Relaxed structures from a DFT study of atomic F adsorbed on hydroxylated MgO(111), with 13.1 bridging OH per nm²

They can include metastable forms and reference structures, such as a clean host or a free molecule. Learned potentials proposed many of the starting structures, and made any amorphous part.

A slab (FH24Mg36O48, net moment 1 μB), relaxed in r2SCAN+rVV10 with the first 36 atoms held:
109
Lattice="10.2758 0 0 -5.1379 8.8991 0 0 0 26" pbc="T T F"
H 0.854 1.482 5
H 5.992 1.482 5
H 3.423 2.966 5
H 8.561 2.966 5
H 0.854 4.449 5
H 5.992 4.449 5
H -1.714 5.932 5
H 3.423 5.932 5
H 0.854 7.415 5
H 5.992 7.415 5
H -1.714 8.898 5
H 3.424 8.898 5
O 0.855 1.48 5.954
O 5.993 1.48 5.954
O 3.424 2.963 5.954
O 8.562 2.963 5.954
O 0.855 4.446 5.954
O 5.993 4.446 5.954
O -1.714 5.929 5.954
O 3.424 5.929 5.954
O 0.855 7.412 5.954
O 5.993 7.412 5.954
O -1.714 8.896 5.954
O 3.424 8.896 5.954
Mg 2.567 1.48 7.016
Mg 7.705 1.48 7.016
Mg -0.002 2.963 7.016
Mg 5.136 2.963 7.016
Mg 2.567 4.446 7.016
Mg 7.705 4.446 7.016
Mg -0.002 5.93 7.016
Mg 5.136 5.93 7.016
Mg -2.57 7.413 7.016
Mg 2.567 7.413 7.016
Mg -0.002 8.896 7.016
Mg 5.136 8.896 7.016
O 4.28 1.483 8.227
O 9.418 1.482 8.237
O 1.71 2.967 8.233
O 6.851 2.965 8.232
O -0.858 4.448 8.235
O 4.279 4.451 8.233
O 1.712 5.932 8.237
O 6.848 5.932 8.234
O -0.858 7.413 8.229
O 4.28 7.415 8.238
O -3.429 8.897 8.232
O 1.714 8.898 8.233
Mg 3.423 0 9.444
Mg 5.997 1.483 9.448
Mg 8.561 0.001 9.467
Mg 0.853 1.486 9.459
Mg 3.422 2.971 9.45
Mg 8.561 2.966 9.458
Mg 0.858 4.451 9.459
Mg 5.992 4.451 9.454
Mg -1.713 5.936 9.451
Mg 3.425 5.935 9.465
Mg 0.857 7.418 9.456
Mg 5.991 7.42 9.459
O 5.138 0.003 10.631
O 2.565 1.49 10.636
O 5.139 2.977 10.638
O -0.001 0.007 10.667
O 7.703 1.492 10.662
O -0.001 2.973 10.661
O -2.57 4.457 10.654
O 2.57 4.454 10.663
O -0.002 5.94 10.657
O 5.139 5.94 10.662
O -2.566 7.423 10.652
O 2.567 7.422 10.668
Mg 1.726 0.018 11.908
Mg 6.834 0.021 11.923
Mg -0.855 1.501 11.922
Mg 4.28 1.488 11.858
Mg 1.726 2.982 11.923
Mg 6.84 2.963 11.914
Mg 4.284 4.447 11.922
Mg -0.858 4.467 11.888
Mg -3.421 5.942 11.889
Mg 1.713 5.951 11.914
Mg -0.867 7.439 11.898
Mg 4.289 7.429 11.928
O 3.428 0.004 12.93
O 8.56 0.016 12.945
O 0.86 1.497 12.946
O 5.981 1.499 12.94
O -1.712 3.005 12.935
O 3.435 2.967 12.941
O 0.837 4.474 12.935
O 6.015 4.473 12.936
F -1.713 5.942 12.879
O 3.427 5.943 12.945
O -4.257 7.418 12.936
O 0.833 7.421 12.941
H 8.506 0.046 13.898
H 3.572 0.27 13.853
H 0.985 1.483 13.893
H 5.658 1.508 13.856
H 3.589 2.693 13.854
H 8.519 3.018 13.889
H 5.997 4.401 13.888
H 0.831 4.472 13.889
H 3.422 5.885 13.897
H -4.137 7.42 13.883
H 0.718 7.511 13.885
O 4.31 1.404 15.136
H 4.363 1.295 16.091

A slab (FH24Mg36O48, net moment 1 μB), relaxed in r2SCAN+rVV10 with the first 36 atoms held:
109
Lattice="10.2758 0 0 -5.1379 8.8991 0 0 0 26" pbc="T T F"
H 0.854 1.482 5
H 5.992 1.482 5
H 3.423 2.966 5
H 8.561 2.966 5
H 0.854 4.449 5
H 5.992 4.449 5
H -1.714 5.932 5
H 3.423 5.932 5
H 0.854 7.415 5
H 5.992 7.415 5
H -1.714 8.898 5
H 3.424 8.898 5
O 0.855 1.48 5.954
O 5.993 1.48 5.954
O 3.424 2.963 5.954
O 8.562 2.963 5.954
O 0.855 4.446 5.954
O 5.993 4.446 5.954
O -1.714 5.929 5.954
O 3.424 5.929 5.954
O 0.855 7.412 5.954
O 5.993 7.412 5.954
O -1.714 8.896 5.954
O 3.424 8.896 5.954
Mg 2.567 1.48 7.016
Mg 7.705 1.48 7.016
Mg -0.002 2.963 7.016
Mg 5.136 2.963 7.016
Mg 2.567 4.446 7.016
Mg 7.705 4.446 7.016
Mg -0.002 5.93 7.016
Mg 5.136 5.93 7.016
Mg -2.57 7.413 7.016
Mg 2.567 7.413 7.016
Mg -0.002 8.896 7.016
Mg 5.136 8.896 7.016
O 6.848 0 8.233
O 4.277 1.483 8.237
O 9.415 1.479 8.236
O 1.71 2.962 8.233
O 6.846 2.963 8.237
O -0.862 4.444 8.226
O 4.28 4.447 8.236
O 1.713 5.931 8.226
O 6.845 5.931 8.234
O -0.862 7.417 8.226
O 4.28 7.414 8.237
O -3.43 8.898 8.237
Mg 0.852 4.446 9.444
Mg -1.723 5.931 9.444
Mg 0.852 7.418 9.444
Mg 3.418 0.001 9.455
Mg 8.555 0 9.464
Mg 0.85 1.483 9.464
Mg 5.988 1.482 9.464
Mg 3.417 2.965 9.464
Mg 8.555 2.963 9.455
Mg 5.986 4.45 9.464
Mg 3.421 5.932 9.455
Mg 5.986 7.414 9.464
O 5.124 0.002 10.648
O -0.014 2.969 10.648
O 2.555 4.451 10.647
O 7.69 4.451 10.649
O -0.014 5.935 10.602
O -2.585 7.419 10.649
O 2.556 7.42 10.648
O 10.262 0.003 10.668
O 2.555 1.484 10.667
O 7.693 1.487 10.668
O 5.123 2.967 10.668
O 5.123 5.935 10.667
Mg 1.692 0.011 11.928
Mg 4.252 1.488 11.928
Mg 9.39 1.493 11.927
Mg 1.668 3.01 11.945
Mg 6.829 2.968 11.929
Mg -0.876 4.467 11.888
Mg 4.257 4.462 11.928
Mg -3.415 5.939 11.948
Mg 1.68 5.94 11.885
Mg -0.875 7.411 11.889
Mg 4.258 7.417 11.928
Mg 1.67 8.871 11.947
O 3.403 -0.001 12.942
O 8.536 0.006 12.945
O 0.828 1.498 12.946
O 5.965 1.484 12.947
O 3.395 2.976 12.945
O 8.54 2.981 12.941
O 0.815 4.482 12.94
O 5.969 4.454 12.946
O -1.72 5.94 12.942
O 3.392 5.941 12.939
O 0.817 7.4 12.941
O 5.972 7.426 12.946
H 0.587 4.877 13.822
H -1.26 5.94 13.822
H 0.589 7.005 13.822
H 5.963 1.413 13.899
H 0.826 1.566 13.899
H 3.342 3.018 13.898
H -1.636 3.144 13.878
H 6.041 4.485 13.898
H 3.2 5.939 13.876
H -4.234 7.393 13.898
H -1.639 8.737 13.879
H 3.345 8.86 13.898
F -0.031 5.94 14.883

A slab (FH24Mg36O48, net moment 1 μB), relaxed in r2SCAN+rVV10 with the first 36 atoms held:
109
Lattice="10.2758 0 0 -5.1379 8.8991 0 0 0 26" pbc="T T F"
H 0.854 1.482 5
H 5.992 1.482 5
H 3.423 2.966 5
H 8.561 2.966 5
H 0.854 4.449 5
H 5.992 4.449 5
H -1.714 5.932 5
H 3.423 5.932 5
H 0.854 7.415 5
H 5.992 7.415 5
H -1.714 8.898 5
H 3.424 8.898 5
O 0.855 1.48 5.954
O 5.993 1.48 5.954
O 3.424 2.963 5.954
O 8.562 2.963 5.954
O 0.855 4.446 5.954
O 5.993 4.446 5.954
O -1.714 5.929 5.954
O 3.424 5.929 5.954
O 0.855 7.412 5.954
O 5.993 7.412 5.954
O -1.714 8.896 5.954
O 3.424 8.896 5.954
Mg 2.567 1.48 7.016
Mg 7.705 1.48 7.016
Mg -0.002 2.963 7.016
Mg 5.136 2.963 7.016
Mg 2.567 4.446 7.016
Mg 7.705 4.446 7.016
Mg -0.002 5.93 7.016
Mg 5.136 5.93 7.016
Mg -2.57 7.413 7.016
Mg 2.567 7.413 7.016
Mg -0.002 8.896 7.016
Mg 5.136 8.896 7.016
O 4.28 1.481 8.235
O 9.417 1.48 8.235
O 1.711 2.963 8.236
O 6.849 2.963 8.235
O -0.858 4.446 8.234
O 4.279 4.446 8.235
O 1.711 5.929 8.236
O 6.849 5.93 8.233
O -0.857 7.413 8.232
O 4.278 7.413 8.235
O -3.427 8.896 8.234
O 1.711 8.896 8.236
Mg 3.422 0 9.44
Mg 5.995 1.481 9.449
Mg 8.561 2.959 9.448
Mg 0.858 4.445 9.448
Mg 5.989 4.444 9.445
Mg -1.714 5.928 9.435
Mg 0.861 7.413 9.444
Mg 5.987 7.416 9.444
Mg 0.852 1.48 9.451
Mg 3.422 2.966 9.451
Mg 3.423 5.931 9.454
Mg 3.423 8.895 9.456
O 2.569 1.477 10.662
O 7.704 1.48 10.665
O -0.002 2.962 10.658
O 5.137 2.965 10.66
O 2.566 4.446 10.665
O -2.569 4.451 10.657
O -0.007 5.928 10.656
O 5.136 5.931 10.653
O -2.562 7.412 10.653
O 2.563 7.412 10.667
O -0.003 8.898 10.653
O 5.135 8.895 10.659
Mg 6.837 5.93 11.843
Mg -0.85 7.416 11.834
Mg 4.277 1.481 11.869
Mg 9.414 1.482 11.894
Mg 1.706 2.967 11.895
Mg 6.845 2.958 11.888
Mg -0.858 4.441 11.855
Mg 4.283 4.446 11.891
Mg 1.713 5.93 11.893
Mg 4.29 7.412 11.903
Mg -3.437 8.896 11.876
Mg 1.709 8.888 11.896
O 0.854 1.478 12.942
O 5.977 1.472 12.941
O -1.718 2.989 12.935
O 3.424 2.951 12.942
O 0.826 4.458 12.936
O 6.014 4.458 12.932
F -1.718 5.933 12.902
O 3.423 5.924 12.944
O -4.261 7.395 12.929
O 0.819 7.4 12.936
O -1.721 8.857 12.947
O 3.419 8.897 12.947
H 3.545 0.062 13.893
H 0.892 1.41 13.893
H 5.998 1.489 13.895
H -1.695 3.015 13.889
H 3.429 2.965 13.896
H 0.805 4.468 13.89
H 6.031 4.533 13.883
H 3.454 5.959 13.897
H -4.042 7.441 13.862
H 0.733 7.415 13.887
H 3.455 8.876 13.9
H -1.985 6.823 14.368
O -2.208 7.518 15.03
